Relaxed surfaces of V5Mn7Fe4 (P-43m)

Miller indices refer to the conventional cell with roughly a = 5.7 Å. A slab's termination, or an adsorbate's site, needn't be the most stable one. Unless it was free, the lattice is the bulk crystal's, which may come from another functional.

A (110) slab (12 Fe, 21 Mn and 15 V atoms, net moment 68.4 μB), relaxed in r2SCAN with the first 16 atoms held:
48
Lattice="5.9923 0 0 0 8.4744 0 0 0 25.2233" pbc="T T F"
Mn 0 0 11.517
V 2.996 0 11.517
Fe 1.457 2.176 11.517
Mn 4.544 2.189 11.517
V 0 4.237 11.517
V 2.996 4.237 11.517
Fe 1.457 6.298 11.517
Mn 4.544 6.285 11.517
V 0 2.119 13.636
Mn 2.996 2.119 13.636
Mn 1.448 4.237 13.565
Fe 4.535 4.237 13.578
V 0 6.356 13.636
Mn 2.996 6.356 13.636
Mn 1.448 0 13.706
Fe 4.535 0 13.693
Mn 0.096 4.237 7.128
V 0.063 0 7.225
Mn 4.515 2.084 7.187
Mn 4.515 6.39 7.187
Fe 1.515 2.077 7.411
Fe 1.515 6.398 7.411
V 2.99 0 7.464
V 2.925 4.237 7.506
Mn 1.415 0 9.329
Fe 4.565 0 9.316
Mn 3.02 2.104 9.401
V 5.98 2.127 9.37
Fe 4.548 4.237 9.413
V 5.98 6.347 9.37
Mn 3.02 6.37 9.401
Mn 1.435 4.237 9.469
V 0.01 0 15.74
Mn 0.048 4.237 15.736
V 2.975 4.237 15.712
V 2.984 0 15.762
Fe 1.496 2.077 15.796
Mn 4.518 2.072 15.763
Fe 1.496 6.397 15.796
Mn 4.518 6.403 15.763
Fe 4.619 0 17.708
Fe 4.505 4.237 17.655
V 5.913 2.2 17.785
V 5.913 6.275 17.785
Mn 1.387 0 17.887
Mn 1.53 4.237 17.932
Mn 3.064 2.068 18.046
Mn 3.064 6.406 18.046

A (100) slab (8 Fe, 14 Mn and 10 V atoms, net moment 47.8 μB), relaxed in r2SCAN with the first 16 atoms held:
32
Lattice="5.9923 0 0 0 5.9923 0 0 0 25.0057" pbc="T T F"
V 0 0 10.276
V 2.996 0 10.276
V 0 2.996 10.276
Mn 2.996 2.996 10.276
Mn 1.448 1.448 11.724
Fe 4.535 1.457 11.733
Fe 1.457 4.535 11.733
Mn 4.544 4.544 11.724
V 0 0 13.272
Mn 2.996 0 13.272
Mn 0 2.996 13.272
V 2.996 2.996 13.272
Mn 4.544 1.448 14.82
Fe 1.457 1.457 14.811
Mn 1.448 4.544 14.82
Fe 4.535 4.535 14.811
Mn 2.996 0 7.191
Mn 0 2.996 7.191
V 0 0 7.356
V 2.996 2.996 7.558
Mn 4.555 1.437 8.813
Fe 1.466 1.466 8.796
Fe 4.527 4.527 8.796
Mn 1.437 4.555 8.813
V 0 0 16.323
V 2.996 0 16.277
V 0 2.996 16.277
Mn 2.996 2.996 16.275
Fe 4.533 1.46 17.605
Fe 1.46 4.533 17.605
Mn 1.5 1.5 17.91
Mn 4.493 4.493 17.91

A (111) slab (12 Fe, 21 Mn and 15 V atoms, net moment 69.3 μB), relaxed in r2SCAN with the first 16 atoms held:
48
Lattice="8.4744 0 0 4.2372 7.339 0 0 0 24.1602" pbc="T T F"
Mn 8.474 4.893 10.74
Mn 2.189 1.264 10.854
Mn 6.285 1.264 10.854
Mn 4.237 4.811 10.854
V 4.237 2.446 11.691
Mn 8.474 2.446 11.691
Mn 6.356 6.116 11.691
Mn 10.593 6.116 11.691
Fe 4.237 0.067 12.532
Fe 2.176 3.636 12.532
Fe 6.298 3.636 12.532
Fe 0 0 12.626
V 2.119 1.223 13.421
V 6.356 1.223 13.421
V 4.237 4.893 13.421
V 8.474 4.893 13.421
Mn 6.597 3.809 7.325
Mn 10.352 3.809 7.325
Mn 8.474 7.061 7.325
Mn 0 0 7.476
Mn 2.218 1.28 8.231
Mn 6.257 1.28 8.231
Mn 4.237 4.778 8.231
V 8.474 4.893 8.353
Fe 8.474 2.471 8.934
Fe 6.378 6.103 8.934
Fe 10.571 6.103 8.934
Fe 4.237 2.446 9.317
V 4.237 0.017 9.94
V 2.133 3.661 9.94
V 6.341 3.661 9.94
V 0 0 10.02
Mn 4.237 2.446 14.181
Mn 8.474 2.403 14.328
Mn 6.318 6.138 14.328
Mn 10.631 6.138 14.328
V 0 0 15.211
Mn 4.237 0.053 15.282
Mn 2.165 3.643 15.282
Mn 6.309 3.643 15.282
Fe 8.474 4.893 15.816
Fe 2.037 1.176 15.888
Fe 6.437 1.176 15.888
Fe 4.237 4.987 15.888
V 4.237 2.446 16.549
V 8.474 2.64 16.678
V 6.523 6.019 16.678
V 10.425 6.019 16.678

A (211) slab (20 Fe, 35 Mn and 25 V atoms, net moment 115.2 μB), relaxed in r2SCAN with the first 32 atoms held:
80
Lattice="8.4744 0 0 0 10.379 0 0 0 25.6685" pbc="T T F"
Mn 0 2.623 10.902
Mn 0 0 10.983
V 4.237 0 10.983
Mn 4.237 2.509 10.983
V 0 5.189 10.983
V 4.237 5.189 10.983
Fe 0 7.761 11.049
Fe 4.237 7.855 10.983
Fe 2.176 0.841 12.173
Fe 6.298 0.841 12.173
Mn 2.119 3.46 12.206
Mn 6.356 3.46 12.206
Mn 2.048 6.083 12.247
Mn 6.426 6.083 12.247
V 2.119 8.649 12.206
V 6.356 8.649 12.206
Mn 4.237 9.543 13.348
V 0 1.73 13.429
V 4.237 1.73 13.429
Fe 0 4.395 13.429
V 0 6.919 13.429
Mn 4.237 6.919 13.429
Mn 0 9.428 13.429
Fe 4.237 4.301 13.496
Fe 2.061 7.761 14.619
Fe 6.413 7.761 14.619
Mn 2.119 0 14.652
Mn 6.356 0 14.652
Mn 2.189 2.623 14.693
Mn 6.285 2.623 14.693
V 2.119 5.189 14.652
V 6.356 5.189 14.652
Mn 1.962 2.453 7.297
Mn 6.513 2.453 7.297
Mn 2.083 10.192 7.27
Mn 6.391 10.192 7.27
V 2.321 5.105 7.502
V 6.154 5.105 7.502
Fe 2.149 7.641 7.48
Fe 6.325 7.641 7.48
Mn 4.237 3.42 8.389
Mn 0 6.043 8.397
Fe 0 0.937 8.493
V 0 3.46 8.511
V 4.237 8.645 8.495
Mn 4.237 6.108 8.574
V 0 8.69 8.601
Fe 4.237 0.815 8.694
V 2.13 1.721 9.747
V 6.344 1.721 9.747
Fe 2.094 4.289 9.71
Fe 6.381 4.289 9.71
Mn 2.089 6.884 9.785
Mn 6.386 6.884 9.785
Mn 2.185 9.517 9.793
Mn 6.29 9.517 9.793
Mn 0 6.092 15.784
V 4.237 8.677 15.765
Fe 4.237 0.917 15.898
Mn 0 3.459 15.897
V 4.237 3.471 15.884
Mn 4.237 6.008 15.882
V 0 8.658 15.866
Fe 0 0.816 16.039
V 2.123 1.719 17.052
V 6.351 1.719 17.052
Fe 2.165 4.253 17.093
Fe 6.309 4.253 17.093
Mn 2.109 6.862 17.182
Mn 6.365 6.862 17.182
Mn 2.083 9.491 17.203
Mn 6.391 9.491 17.203
V 0 5.319 18.03
Fe 4.237 8.005 17.969
Fe 0 7.912 18.087
V 4.237 5.448 18.171
Mn 4.237 2.812 18.292
Mn 4.237 0.139 18.424
Mn 0 2.643 18.411
V 0 10.302 18.372

A (210) slab (16 Fe, 28 Mn and 20 V atoms, net moment 94 μB), relaxed in r2SCAN with the first 28 atoms held:
64
Lattice="5.9923 0 0 0 13.3992 0 0 0 25.2064" pbc="T T F"
Mn 0 1.34 10.575
V 2.996 1.34 10.575
V 0 8.04 10.575
Mn 2.996 8.04 10.575
Mn 1.448 10.072 11.178
Fe 4.535 10.068 11.19
Fe 1.457 3.405 11.263
Mn 4.544 3.416 11.267
V 0 5.36 11.915
V 2.996 5.36 11.915
V 0 12.059 11.915
Mn 2.996 12.059 11.915
Fe 4.535 0.652 12.64
Fe 1.457 7.315 12.567
Mn 4.544 7.303 12.563
Mn 1.448 0.648 12.652
V 0 2.68 13.255
Mn 2.996 2.68 13.255
Mn 0 9.379 13.255
V 2.996 9.379 13.255
Mn 1.448 4.712 13.858
Fe 4.535 4.708 13.87
Fe 1.457 11.444 13.943
Mn 4.544 11.456 13.947
V 0 0 14.595
V 2.996 0 14.595
V 0 6.7 14.595
Mn 2.996 6.7 14.595
Mn 1.475 11.123 7.187
Fe 4.503 11.311 7.427
Mn 2.978 13.354 7.764
Mn 5.977 6.53 7.872
V 5.935 13.342 7.985
V 2.982 6.695 8.206
Mn 1.443 2.027 8.46
Mn 4.537 8.742 8.469
Fe 1.419 8.657 8.648
Fe 4.52 1.94 8.694
Mn 3.023 4.07 9.126
V 0.016 10.673 9.234
V 5.889 3.989 9.274
V 2.999 10.721 9.284
Fe 1.462 12.693 9.885
Mn 4.524 12.669 9.878
Mn 1.427 6.005 10
Fe 4.531 6.04 9.991
Fe 1.471 1.962 15.219
Mn 4.56 1.957 15.217
Mn 1.435 8.708 15.318
Fe 4.546 8.703 15.308
V 2.929 4.031 15.769
Mn 3.012 10.744 15.933
V 5.99 10.745 15.908
Mn 0.044 4.018 16.044
Fe 1.53 6.165 16.524
Fe 4.578 12.806 16.511
Mn 4.472 6.093 16.71
Mn 1.443 12.78 16.676
V 3.015 8.259 17.122
V 0.005 1.454 17.154
Mn 3.006 1.552 17.29
V 0.059 8.114 17.296
Fe 1.435 10.122 17.795
Mn 4.584 10.321 18.045

A (221) slab (24 Fe, 42 Mn and 30 V atoms, net moment 140.1 μB), relaxed in r2SCAN with the first 40 atoms held:
96
Lattice="8.4744 0 0 4.2372 12.7116 0 0 0 26.086" pbc="T T F"
Mn 2.119 0.706 10.816
Mn 6.356 0.706 10.816
V 4.237 7.062 10.816
V 8.474 7.062 10.816
Fe 4.237 2.176 11.275
Mn 6.285 8.521 11.332
Mn 10.663 8.521 11.332
Fe 8.474 2.138 11.384
V 2.119 3.531 11.815
V 6.356 3.531 11.815
V 4.237 9.887 11.815
Mn 8.474 9.887 11.815
Mn 4.237 4.92 12.232
Fe 6.298 11.261 12.301
Fe 10.651 11.261 12.301
Mn 8.474 4.873 12.364
V 0 0 12.814
V 4.237 0 12.814
Mn 2.119 6.356 12.814
Mn 6.356 6.356 12.814
Mn 2.048 1.459 13.33
Mn 6.426 1.459 13.33
Fe 4.237 7.826 13.272
Fe 8.474 7.787 13.381
Mn 4.237 2.825 13.812
V 8.474 2.825 13.812
V 6.356 9.181 13.812
V 10.593 9.181 13.812
Mn 4.237 10.57 14.229
Fe 2.061 4.199 14.298
Fe 6.413 4.199 14.298
Mn 8.474 10.523 14.362
V 4.237 5.65 14.811
V 8.474 5.65 14.811
Mn 6.356 12.005 14.811
Mn 10.593 12.005 14.811
Fe 8.474 0.764 15.27
Mn 6.426 7.109 15.327
Mn 10.523 7.109 15.327
Fe 4.237 0.725 15.379
Mn 6.653 9.834 7.301
Mn 10.296 9.834 7.301
Fe 8.474 3.593 7.476
Fe 4.237 3.608 7.557
Mn 4.237 11.302 7.781
V 8.474 11.442 7.812
V 2.024 4.978 7.967
V 6.45 4.978 7.967
Mn 8.474 6.639 7.984
Mn 4.237 6.262 8.208
Fe 6.392 12.704 8.413
Fe 10.557 12.704 8.413
V 8.474 1.294 8.949
V 4.237 1.4 8.905
Mn 6.3 7.744 8.894
Mn 10.649 7.744 8.894
Mn 2.115 2.79 9.153
Mn 6.36 2.79 9.153
Fe 8.474 9.182 9.17
Fe 4.237 9.225 9.501
V 4.237 4.225 9.805
Mn 8.474 4.342 9.791
V 6.339 10.588 9.767
V 10.61 10.588 9.767
Mn 8.474 11.945 10.214
Fe 2.197 5.597 10.333
Fe 6.278 5.597 10.333
Mn 4.237 11.917 10.371
V 2.132 2.139 15.79
V 6.343 2.139 15.79
Mn 4.237 8.5 15.776
V 8.474 8.48 15.81
Mn 8.474 3.491 16.273
Fe 6.39 9.839 16.324
Fe 10.559 9.839 16.324
Mn 4.237 3.497 16.383
Mn 2.11 4.996 16.901
Mn 6.364 4.996 16.901
V 4.237 11.296 16.861
V 8.474 11.268 16.897
Mn 2.195 0.117 17.229
Mn 6.279 0.117 17.229
Fe 4.237 6.458 17.212
Fe 8.474 6.467 17.224
V 6.318 7.649 17.733
V 10.631 7.649 17.733
V 4.237 1.425 17.878
Mn 8.474 1.363 18.055
Fe 2.176 2.806 18.095
Fe 6.298 2.806 18.095
Mn 8.474 9.002 18.281
Mn 4.237 8.993 18.37
V 8.474 4.209 18.511
V 4.237 4.457 18.543
Mn 6.344 10.699 18.793
Mn 10.605 10.699 18.793
